Relaxed structures: Fm-3m Au(100) on Fm-3m BaSe(100)

5 cells of Au(100) on 2 of BaSe(100), with [031] along [001]; the film is strained by +1.7% and +1.7% in the plane and −3.1% along its normal. The learned potential PET-MAD placed the film on the substrate, for up to three pairs of terminations. DFT then relaxed up to 6 Å on each side of the interface, with the rest of the substrate held and the rest of the film rigid, and the same atoms of each slab alone.

The interface (Au30Ba12Se12), relaxed in r2SCAN+rVV10:
54
Lattice="4.6734 4.6734 0 -4.6734 4.6734 0 0 0 43.2" pbc="T T F"
Se 0.002 0.005 6.993
Ba -2.334 2.341 7.016
Ba 2.339 2.34 7.016
Se 0.002 4.679 6.993
Ba 0.003 0.005 10.245
Ba 0.003 4.679 10.245
Se -2.335 2.343 10.251
Se 2.338 2.343 10.251
Se 0 0 13.566
Ba -2.337 2.337 13.566
Ba 2.337 2.337 13.566
Se 0 4.673 13.566
Ba 0 0 16.871
Se -2.337 2.337 16.871
Se 2.337 2.337 16.871
Ba 0 4.673 16.871
Ba -2.322 2.347 20.167
Se 0.017 4.688 20.161
Ba -2.352 6.99 20.168
Se -0.017 9.322 20.165
Se 2.263 2.262 23.456
Se -2.262 2.391 23.452
Ba 0.049 4.68 23.45
Ba 4.615 4.656 23.46
Au 1.575 1.698 26.038
Au -1.402 2.639 26.026
Au 2.408 4.503 26.289
Au -0.339 5.479 26.438
Au 0.496 8.185 26.383
Au -0.341 0.845 28.114
Au 0.501 3.482 28.153
Au -2.272 4.506 28.201
Au 1.569 6.373 28.294
Au -1.393 7.32 28.298
Au 1.469 1.689 30.23
Au -1.313 2.646 30.231
Au 2.419 4.505 30.22
Au -0.374 5.424 30.209
Au 0.534 8.261 30.207
Au -0.389 0.765 32.206
Au 0.546 3.569 32.206
Au -2.258 4.504 32.206
Au 1.481 6.373 32.206
Au -1.323 7.308 32.206
Au 1.478 1.694 34.217
Au -1.326 2.628 34.217
Au 2.413 4.497 34.217
Au -0.392 5.432 34.217
Au 0.543 8.236 34.217
Au -0.39 0.759 36.188
Au 0.545 3.563 36.188
Au -2.259 4.498 36.188
Au 1.48 6.367 36.188
Au -1.324 7.302 36.188

The strained slab of Fm-3m Au(100) alone (Au30), relaxed in r2SCAN+rVV10:
30
Lattice="4.6734 4.6734 0 -4.6734 4.6734 0 0 0 23.04" pbc="T T F"
Au 1.486 1.692 6.577
Au -1.319 2.627 6.577
Au 2.421 4.496 6.576
Au -0.384 5.432 6.576
Au 0.551 8.233 6.576
Au -0.384 0.757 8.533
Au 0.549 3.562 8.533
Au -2.254 4.497 8.533
Au 1.484 6.365 8.535
Au -1.319 7.301 8.534
Au 1.483 1.694 10.53
Au -1.321 2.628 10.53
Au 2.418 4.498 10.53
Au -0.387 5.432 10.531
Au 0.549 8.237 10.531
Au -0.387 0.759 12.519
Au 0.547 3.563 12.519
Au -2.257 4.498 12.519
Au 1.482 6.368 12.519
Au -1.322 7.302 12.519
Au 1.479 1.688 14.53
Au -1.325 2.623 14.53
Au 2.414 4.492 14.53
Au -0.39 5.427 14.53
Au 0.544 8.231 14.53
Au -0.388 0.754 16.501
Au 0.546 3.558 16.501
Au -2.258 4.492 16.501
Au 1.481 6.362 16.501
Au -1.323 7.296 16.501
